Relaxed point defects in Mn3CoSi4 (R3)

Each is one defect in a periodic cell, named by the atoms that it adds and removes. Nearby atoms may have rearranged, and its site needn't be the most stable one. Unless it was free, the lattice is the bulk crystal's, which may come from another functional.

One interstitial Be atom (BeCo8Mn24Si32, net moment 47.1 μB), relaxed in r2SCAN with the lattice free:
65
Lattice="6.4304 3.7126 5.1854 -6.4304 3.7126 5.1854 0 -7.4252 5.1854" pbc="T T T"
Si 0.001 -0.002 1.677
Mn 0.673 -2.303 2.576
Mn -2.327 0.567 2.576
Mn 1.658 1.73 2.576
Si -1.603 -1.631 3.402
Si 2.214 -0.577 3.402
Si -0.607 2.202 3.402
Co 0.001 -0.002 3.824
Si -0.022 -3.712 4.396
Si 3.226 1.833 4.396
Si -3.2 1.873 4.396
Mn 0.688 -5.989 5.143
Mn -5.527 2.397 5.143
Mn 4.843 3.586 5.143
Mn -2.355 -3.268 5.175
Mn 1.512 -1.907 5.235
Mn -2.404 -0.358 5.235
Mn 4.007 -0.41 5.175
Mn 0.896 2.259 5.235
Mn -1.649 3.671 5.175
Si -1.634 -5.348 5.881
Si 2.205 -4.277 5.899
Si -4.803 0.227 5.899
Si 5.449 1.254 5.881
Si 2.602 4.044 5.899
Si -3.811 4.088 5.881
Si -0.775 -1.899 6.023
Be 0.001 -0.002 5.997
Si 2.033 0.274 6.023
Si -1.253 1.619 6.023
Co 0.027 -3.853 6.702
Co -3.347 1.901 6.702
Co 3.324 1.946 6.702
Si -3.24 -1.858 6.88
Si 3.23 -1.881 6.88
Si 0.015 3.733 6.88
Mn -2.522 -4.137 7.748
Mn 0.903 -1.305 7.749
Mn -1.578 -0.131 7.749
Mn 4.844 -0.12 7.748
Mn 0.679 1.43 7.749
Mn -2.318 4.251 7.748
Mn 3.891 -4.169 7.765
Mn -5.552 -1.287 7.765
Mn 1.665 5.45 7.765
Si -4.843 -3.469 8.501
Si 5.426 -2.464 8.501
Si -0.579 5.927 8.501
Si 1.581 -3.516 8.584
Si -0.976 -2.459 8.591
Si -3.831 0.386 8.584
Si 2.618 0.38 8.591
Si -1.638 2.073 8.591
Si 2.254 3.123 8.584
Co 3.211 -1.888 9.116
Co -3.237 -1.839 9.116
Co 0.029 3.721 9.116
Si 0.001 -0.002 9.591
Mn 0.731 -2.271 10.362
Mn -2.328 0.5 10.362
Mn 1.601 1.764 10.362
Si -1.559 -1.585 11.069
Si 2.153 -0.562 11.069
Si -0.59 2.141 11.069
Co 0.001 -0.002 11.869
